Relaxed structures from a DFT study of an interstitial N2 molecule in amorphous In-Ga-Zn oxide (In:Ga:Zn = 2:2:1)

They can include metastable forms and reference structures, such as a clean host or a free molecule. Learned potentials proposed many of the starting structures, and made any amorphous part.

A periodic cell (Ga28In28N2O98Zn14), relaxed in r2SCAN:
170
Lattice="12.8972 0 0 0 12.8972 0 0 0 12.8972" pbc="T T T"
O 9.443 2.356 0.112
O 10.213 5.058 0.243
Zn 1.225 12.292 0.228
N 11.698 0.646 0.33
Ga 8.017 3.55 0.34
O 9.28 7.923 0.387
O 7.154 10.194 0.528
O 2.178 0.952 0.686
In 5.352 1.321 0.749
Ga 11.304 3.635 0.743
N 12.376 1.345 0.832
O 11.796 10.717 0.799
Ga 10.683 6.764 0.889
O 4.792 12.064 0.867
Ga 4.294 4.489 1.131
O 0.01 4.691 1.092
Ga 10.112 11.48 1.062
O 12.261 7.624 1.285
O 2.003 8.713 1.434
Ga 8.263 8.996 1.452
In 3.271 10.691 1.529
O 7.096 0.65 1.59
O 5.913 5.372 1.611
O 2.839 5.507 1.62
O 4.191 2.775 1.704
Zn 0.108 9.488 1.725
Zn 6.67 11.714 1.698
O 4.624 9.172 1.979
O 1.368 11.277 2.036
O 9.989 0.041 2.234
O 8.163 3.708 2.193
O 9.404 10.234 2.196
In 8.72 1.689 2.317
Zn 2.591 1.792 2.379
Ga 1.292 4.776 2.369
O 10.922 3.102 2.504
O 10.587 6.257 2.775
In 3.007 7.387 2.756
O 7.297 8.412 2.886
O 1.378 3.125 3.083
Zn 9.652 4.618 3.207
Ga 12.144 7.183 3.19
O 12.744 0.505 3.278
Ga 5.877 9.498 3.322
Ga 6.174 5.581 3.391
O 0.948 6.261 3.429
O 12.194 9.11 3.449
O 6.413 11.252 3.563
Ga 1.289 12.343 3.576
Ga 11.05 0.017 3.738
O 2.953 0.226 3.673
O 4.563 6.471 3.812
Zn 10.33 9.787 3.82
In 12.469 2.586 4.037
O 7.552 1.368 4.271
O 2.475 8.642 4.317
O 7.504 6.197 4.441
O 5.895 4.102 4.506
O 10.482 11.506 4.703
O 10.755 1.47 4.833
O 9.757 8.347 4.905
Ga 6.077 2.344 4.968
O 0.978 11.32 5.044
Zn 7.533 12.179 4.956
In 7.745 8.175 5.122
O 5.659 8.903 5.072
In 0.543 9.278 5.094
O 9.153 4.112 5.15
O 12.025 4.367 5.273
O 12.509 7.34 5.33
O 2.492 4.518 5.4
In 3.956 12.747 5.529
In 0.755 5.608 5.559
O 4.399 1.931 5.652
O 0.708 2.062 5.748
In 4.084 5.712 5.69
In 8.999 2.047 5.766
Ga 3.454 8.985 5.839
Zn 2.487 2.644 6.015
O 4.05 10.697 5.968
In 7.325 4.96 6.143
O 7.817 10.255 6.113
Ga 10.556 4.509 6.335
Ga 5.904 10.421 6.303
O 5.992 12.382 6.29
In 10.93 7.978 6.532
O 8.723 0.126 6.556
O 6.957 2.579 6.674
O 11.895 9.981 6.696
In 10.554 11.911 6.72
O 3.908 7.494 6.813
O 1.772 9.281 6.857
O 2.574 0.024 7.112
O 5.424 5.104 7.115
O 7.476 7.135 7.064
In 0.99 11.581 7.084
Zn 12.353 1.996 7.165
O 10.441 6.059 7.264
O 10.306 2.915 7.372
O 1.398 6.087 7.524
O 12.226 0.055 7.591
Zn 5.639 7.498 7.754
In 7.139 0.425 7.944
In 5.128 3.197 7.874
O 8.238 4.766 8.038
Ga 1.568 7.867 8.046
O 5.951 9.532 7.973
O 2.997 2.954 8.055
O 9.692 8.402 8.219
Ga 8.871 6.588 8.257
In 8.221 9.994 8.272
O 9.977 11.174 8.541
O 5.32 1.214 8.754
O 0.013 2.859 8.806
Ga 9.065 3.329 8.785
In 1.581 4.397 8.818
O 12.717 8.037 8.762
In 11.548 9.818 8.837
In 3.263 0.763 8.902
O 0.517 11.054 9.066
O 7.137 11.63 9.191
Zn 5.315 10.724 9.337
O 8.104 1.891 9.384
O 2.607 8.525 9.449
O 5.505 7.357 9.712
In 12.718 0.229 9.775
O 3.184 5.669 9.79
O 3.668 11.67 9.809
O 5.411 3.647 9.919
O 8.481 6.633 10.11
O 1.728 0.934 10.226
Ga 11.773 3.266 10.236
O 10.062 4.086 10.177
O 0.063 5.027 10.185
O 11.047 1.385 10.259
Ga 3.754 7.364 10.33
In 2.027 10.408 10.389
O 8.046 9.302 10.471
In 12.662 7.131 10.613
Ga 7.05 7.733 10.592
In 6.267 1.899 10.69
Ga 4.063 4.429 10.815
O 11.063 9.603 10.828
Ga 9.536 5.478 11.339
In 9.398 0.929 11.44
O 10.822 6.859 11.45
Zn 9.641 8.466 11.394
O 5.511 10.577 11.361
O 7.384 0.357 11.529
O 2.608 3.529 11.527
In 7.588 11.179 11.451
O 0.159 11.956 11.539
O 4.48 0.916 11.64
O 0.73 9.171 11.637
Ga 4.311 11.948 11.8
Zn 2.515 1.633 11.862
O 1.335 6.606 11.899
O 12.22 3.198 12.029
O 3.715 8.213 11.99
Ga 12.188 10.407 11.954
In 0.928 4.593 12.132
O 7.85 5.035 12.145
O 4.691 5.231 12.335
O 2.74 11.062 12.341
O 9.523 11.808 12.253
O 6.565 7.624 12.37
O 6.415 2.837 12.627
Ga 1.97 8.12 12.618
Ga 6.365 5.887 12.779
Zn 5.384 9.134 12.82

A periodic cell (Ga28In28N2O98Zn14), relaxed in HSE06:
170
Lattice="12.8972 0 0 0 12.8972 0 0 0 12.8972" pbc="T T T"
O 9.405 2.292 0.11
O 10.285 5.088 0.22
Zn 1.228 12.298 0.235
N 11.687 0.67 0.349
Ga 8.025 3.506 0.326
O 9.28 7.935 0.386
O 7.143 10.184 0.526
O 2.189 0.957 0.671
In 5.31 1.323 0.72
N 12.381 1.348 0.844
Ga 11.416 3.719 0.766
O 11.802 10.73 0.794
Ga 10.649 6.781 0.936
O 4.748 12.048 0.86
Ga 4.314 4.498 1.147
O 0.122 4.721 1.06
Ga 10.119 11.479 1.071
O 12.234 7.629 1.298
O 1.999 8.705 1.43
Ga 8.263 9.007 1.457
In 3.254 10.669 1.511
O 7.018 0.625 1.575
O 5.939 5.36 1.628
O 4.192 2.779 1.69
O 2.885 5.533 1.665
Zn 0.092 9.483 1.73
Zn 6.597 11.691 1.694
O 4.601 9.167 2.008
O 1.377 11.277 2.043
O 9.972 0.044 2.244
O 8.214 3.648 2.177
O 9.417 10.231 2.197
In 8.636 1.622 2.291
Zn 2.59 1.788 2.376
Ga 1.338 4.79 2.391
O 11.048 3.183 2.5
O 10.578 6.26 2.797
In 3.034 7.417 2.762
O 7.298 8.407 2.878
O 1.404 3.139 3.098
Zn 9.697 4.566 3.204
Ga 12.145 7.179 3.195
O 12.75 0.509 3.3
Ga 5.879 9.481 3.331
Ga 6.165 5.585 3.41
O 0.924 6.251 3.45
O 12.197 9.101 3.463
O 6.408 11.231 3.561
Ga 1.283 12.331 3.588
Ga 11.046 0.052 3.74
O 2.936 0.223 3.688
O 4.56 6.469 3.83
Zn 10.338 9.81 3.836
In 12.499 2.6 4.052
O 7.538 1.351 4.267
O 2.453 8.608 4.342
O 5.921 4.082 4.486
O 7.486 6.2 4.462
O 10.524 11.533 4.714
O 10.74 1.518 4.796
O 9.742 8.376 4.919
Ga 6.068 2.336 4.967
Zn 7.51 12.183 4.958
In 7.744 8.167 5.129
O 5.693 8.891 5.076
In 0.529 9.272 5.111
O 0.979 11.304 5.056
O 9.151 4.11 5.152
O 12.036 4.358 5.325
O 2.481 4.558 5.425
O 12.497 7.349 5.354
In 3.944 12.74 5.526
O 4.39 1.913 5.627
In 0.738 5.624 5.576
In 4.072 5.737 5.705
O 0.716 2.065 5.759
In 8.991 2.052 5.751
Ga 3.422 8.992 5.856
O 4.061 10.685 5.907
Zn 2.495 2.672 5.996
In 7.315 4.948 6.137
O 7.815 10.269 6.12
Ga 10.542 4.51 6.345
Ga 5.905 10.418 6.289
O 5.977 12.379 6.29
In 10.906 7.985 6.532
O 8.725 0.143 6.554
O 6.946 2.564 6.662
O 11.888 9.971 6.708
In 10.543 11.919 6.724
O 3.916 7.507 6.811
O 1.763 9.279 6.868
O 5.412 5.065 7.082
O 7.464 7.134 7.066
In 0.966 11.595 7.084
O 2.585 12.877 7.121
Zn 12.356 2.006 7.174
O 10.422 6.071 7.256
O 10.294 2.913 7.367
O 1.39 6.097 7.539
O 12.217 0.056 7.595
Zn 5.642 7.539 7.754
In 7.136 0.423 7.934
In 5.126 3.187 7.878
O 2.999 2.96 8.05
O 8.246 4.758 8.011
O 5.944 9.553 7.963
Ga 1.548 7.875 8.062
O 9.671 8.405 8.214
Ga 8.855 6.586 8.251
In 8.217 10.002 8.262
O 9.975 11.163 8.52
O 5.309 1.206 8.743
O 0.01 2.868 8.817
Ga 9.06 3.326 8.777
In 1.588 4.396 8.803
O 12.713 8.051 8.788
In 11.541 9.82 8.839
In 3.265 0.746 8.888
O 0.513 11.065 9.065
O 7.142 11.629 9.172
Zn 5.324 10.737 9.34
O 8.079 1.898 9.35
O 2.598 8.525 9.456
O 5.495 7.387 9.71
In 12.725 0.232 9.779
O 3.189 5.662 9.817
O 3.66 11.661 9.814
O 5.411 3.623 9.915
O 8.439 6.596 10.094
O 1.734 0.938 10.199
O 10.063 4.072 10.175
O 0.09 5.023 10.176
O 11.058 1.372 10.281
Ga 11.772 3.253 10.251
Ga 3.749 7.366 10.329
In 2.019 10.407 10.377
O 8.036 9.297 10.472
In 12.65 7.101 10.599
Ga 7.048 7.723 10.587
In 6.278 1.88 10.676
Ga 4.09 4.426 10.823
O 11.05 9.661 10.826
Ga 9.545 5.479 11.327
O 10.788 6.881 11.355
Zn 9.651 8.492 11.388
O 5.515 10.582 11.362
O 7.407 0.337 11.477
In 9.412 0.901 11.452
O 2.641 3.528 11.54
In 7.585 11.168 11.452
O 0.151 11.983 11.543
O 4.489 0.895 11.631
O 0.729 9.197 11.637
Zn 2.518 1.63 11.841
Ga 4.297 11.933 11.796
O 1.313 6.627 11.889
Ga 12.195 10.428 11.948
O 12.251 3.219 12.035
O 3.707 8.205 11.992
In 0.977 4.604 12.094
O 7.89 5.028 12.189
O 4.725 5.21 12.348
O 2.728 11.049 12.331
O 9.504 11.802 12.276
O 6.563 7.602 12.36
O 6.42 2.811 12.607
Ga 1.959 8.135 12.607
Ga 6.395 5.873 12.799
Zn 5.389 9.116 12.802
